Relaxed structures from a DFT study of one Co atom on free-standing monolayer 1H-WSe2 with O in place of one Se of the upper face

They can include metastable forms and reference structures, such as a clean host or a free molecule. Learned potentials proposed many of the starting structures, and made any amorphous part.

A slab (CoOSe53W27, net moment 3 μB), relaxed in r2SCAN+rVV10:
82
Lattice="14.8463 8.5715 0 -14.8463 8.5715 0 0 0 17" pbc="T T F"
Se -0.232 0.133 6.564
Se -11.333 8.723 6.81
Se 1.625 14.023 6.809
Se 1.66 2.952 6.928
Se -9.8 5.658 6.948
Co -13.203 7.622 6.87
Se -1.727 14.229 6.928
Se -1.7 2.898 7.005
Se 4.991 2.917 7.049
Se 11.486 8.594 7.005
Se -0.031 11.361 7.049
Se -4.962 2.865 7.072
Se -6.566 5.71 7.081
Se -3.304 5.723 7.089
Se -0.01 5.748 7.062
Se 3.308 5.738 7.082
Se 6.602 5.729 7.099
Se 9.863 5.706 7.062
Se -8.186 8.582 7.053
Se -4.935 8.571 7.102
Se -1.661 8.56 7.099
Se 1.649 8.563 7.094
Se 4.956 8.559 7.102
Se 8.237 8.571 7.089
Se -6.592 11.433 7.094
Se -3.316 11.409 7.082
Se 3.32 11.369 7.052
Se 6.618 11.402 7.081
W 1.537 0.999 8.443
W -0.097 15.312 8.443
W -11.473 6.623 8.503
W -1.582 0.913 8.562
W -6.595 3.807 8.749
W -3.305 3.8 8.731
W 0.001 3.795 8.665
W 3.285 3.795 8.699
W -8.253 6.661 8.704
W 1.644 6.657 8.75
W 11.56 6.673 8.665
W 9.903 9.533 8.731
W -9.87 9.558 8.675
W 1.633 12.34 8.675
W -4.944 12.39 8.75
W -1.644 12.4 8.699
W 4.951 12.387 8.704
W 6.607 3.823 8.756
W -4.941 6.666 8.766
W -1.653 6.656 8.758
W 4.951 6.663 8.769
W 8.255 6.675 8.758
W -6.588 9.527 8.757
W -3.295 9.523 8.769
W -0.008 9.509 8.756
W 3.301 9.512 8.757
W 6.602 9.517 8.766
O -14.842 8.569 9.449
Se -11.674 8.56 10.133
Se 1.596 14.4 10.133
Se -1.601 2.753 10.317
Se 1.602 2.751 10.307
Se -9.945 5.741 10.338
Se 11.661 8.581 10.317
Se -1.582 14.379 10.307
Se -4.937 2.85 10.411
Se -6.622 5.721 10.405
Se -3.291 5.684 10.424
Se 0 5.657 10.391
Se 3.283 5.671 10.405
Se 6.609 5.716 10.433
Se 9.947 5.743 10.391
Se -8.288 8.568 10.377
Se -4.95 8.573 10.436
Se -1.647 8.561 10.433
Se 1.646 8.561 10.424
Se 4.947 8.571 10.436
Se 8.278 8.579 10.424
Se -9.925 11.411 10.38
Se -6.591 11.436 10.425
Se 6.58 11.445 10.405
Se -3.27 11.463 10.405
Se 0.001 11.46 10.38
Se 3.282 11.465 10.377

A slab (CoOSe53W27, net moment 1 μB), relaxed in r2SCAN+rVV10:
82
Lattice="14.8463 8.5715 0 -14.8463 8.5715 0 0 0 17" pbc="T T F"
Co -0.021 2.095 5.932
Se -0.005 0.008 7.431
Se -1.649 2.836 7.667
Se 1.638 2.835 7.665
Se 4.951 2.862 7.719
Se -6.607 5.715 7.735
Se -3.31 5.71 7.728
Se -0.006 5.714 7.707
Se 3.298 5.71 7.728
Se 6.595 5.715 7.735
Se -11.555 8.58 7.673
Se -8.258 8.573 7.729
Se -4.955 8.57 7.741
Se -1.658 8.564 7.739
Se 1.646 8.564 7.738
Se 4.944 8.57 7.741
Se 8.246 8.573 7.729
Se 11.543 8.58 7.673
Se -6.601 11.424 7.735
Se -3.3 11.424 7.731
Se -0.006 11.414 7.724
Se 3.288 11.424 7.731
Se 6.589 11.424 7.734
Se 9.883 11.433 7.718
Se -4.955 14.28 7.712
Se -1.637 14.273 7.684
Se 1.624 14.273 7.684
Se 4.943 14.28 7.711
W -13.302 9.459 9.272
W 13.291 9.459 9.272
W -3.28 15.246 9.346
W 3.268 15.246 9.345
W -0.006 15.346 9.292
W -3.302 3.791 9.383
W -0.005 3.784 9.351
W 3.288 3.791 9.383
W 6.594 3.807 9.397
W -1.653 6.647 9.393
W 1.642 6.648 9.393
W -8.268 6.667 9.391
W -4.954 6.66 9.402
W 4.942 6.66 9.403
W 8.256 6.667 9.391
W -9.931 9.527 9.374
W -6.611 9.522 9.402
W -3.303 9.524 9.404
W -0.006 9.519 9.401
W 3.291 9.525 9.404
W 6.599 9.522 9.402
W 9.919 9.527 9.374
W -4.946 12.385 9.393
W -1.641 12.392 9.382
W 1.629 12.392 9.382
W 4.934 12.386 9.393
W 8.24 12.378 9.397
O -0.005 17.136 10.302
Se -1.615 2.761 11
Se 1.603 2.76 11.001
Se -0.006 5.668 11.046
Se 9.929 5.732 11.041
Se -11.654 8.578 10.998
Se 11.643 8.578 10.998
Se 4.905 14.304 11.041
Se -1.599 14.36 11.006
Se 1.587 14.36 11.006
Se 4.927 2.848 11.052
Se -6.615 5.714 11.061
Se -3.298 5.684 11.058
Se 3.286 5.684 11.059
Se 6.604 5.714 11.062
Se -8.287 8.574 11.054
Se -4.957 8.569 11.068
Se -1.654 8.556 11.063
Se 1.642 8.556 11.063
Se 4.945 8.569 11.068
Se 8.276 8.574 11.054
Se -6.599 11.432 11.063
Se -3.289 11.447 11.059
Se -0.006 11.44 11.057
Se 3.277 11.447 11.059
Se 6.587 11.432 11.062
Se 9.907 11.419 11.052

A slab (CoOSe53W27, net moment 3 μB), relaxed in r2SCAN+rVV10:
82
Lattice="14.8463 8.5715 0 -14.8463 8.5715 0 0 0 17" pbc="T T F"
Se -0.014 0.01 6.295
Se -1.663 2.84 6.491
Se -4.961 2.866 6.503
Se 1.657 2.852 6.466
Se 4.956 2.864 6.497
Se -9.896 5.715 6.487
Se -6.6 5.718 6.512
Se -3.302 5.701 6.515
Se 0.001 5.711 6.498
Se 3.304 5.711 6.507
Se 6.606 5.722 6.514
Se 9.902 5.718 6.498
Se -11.549 8.589 6.46
Se -8.25 8.578 6.504
Se -4.947 8.571 6.515
Se -1.651 8.564 6.514
Se 1.652 8.57 6.51
Se 4.951 8.573 6.515
Se 8.26 8.583 6.515
Se 11.557 8.595 6.491
Se -6.594 11.43 6.51
Se -3.292 11.429 6.507
Se -0.001 11.422 6.497
Se 3.294 11.43 6.504
Se 6.596 11.43 6.512
Se -1.64 14.284 6.466
Se 1.635 14.282 6.46
W -1.551 0.898 8.098
W 1.568 0.906 8.069
W 0.009 3.788 8.147
W -11.568 6.68 8.126
W -3.274 15.244 8.148
W 0.001 15.335 8.069
W -6.603 3.814 8.179
W -3.312 3.781 8.165
W 3.294 3.789 8.158
W 6.6 3.811 8.173
W -8.261 6.673 8.167
W -4.949 6.665 8.18
W -1.645 6.652 8.175
W 1.651 6.658 8.17
W 4.949 6.665 8.178
W 8.264 6.673 8.175
W -9.918 9.53 8.155
W -6.602 9.525 8.176
W -3.296 9.527 8.178
W 0.001 9.524 8.173
W 3.298 9.529 8.176
W 6.601 9.527 8.18
W 9.918 9.552 8.165
W -4.939 12.387 8.17
W -1.633 12.399 8.158
W 1.636 12.398 8.155
W 4.939 12.392 8.167
O -14.814 8.555 9.156
Se 1.617 2.767 9.801
Se 4.938 2.851 9.831
Se -9.932 5.736 9.819
Se -6.611 5.723 9.84
Se -3.294 5.691 9.837
Se 0.009 5.69 9.828
Se 3.294 5.691 9.834
Se 6.608 5.718 9.84
Se -11.636 8.578 9.785
Se -8.274 8.578 9.832
Se -4.949 8.574 9.844
Se -1.646 8.564 9.84
Se 1.65 8.567 9.838
Se 4.948 8.573 9.844
Se 8.272 8.582 9.837
Se -6.593 11.433 9.838
Se -3.28 11.448 9.834
Se 0.002 11.444 9.831
Se 6.586 11.438 9.84
Se 3.282 11.451 9.832
Se -4.922 14.293 9.829
Se -1.586 14.362 9.801
Se 1.601 14.362 9.785
Se -1.593 2.834 9.867
Se -4.951 2.86 9.853
Se 11.597 8.536 9.867
Co -1.086 0.629 10.705
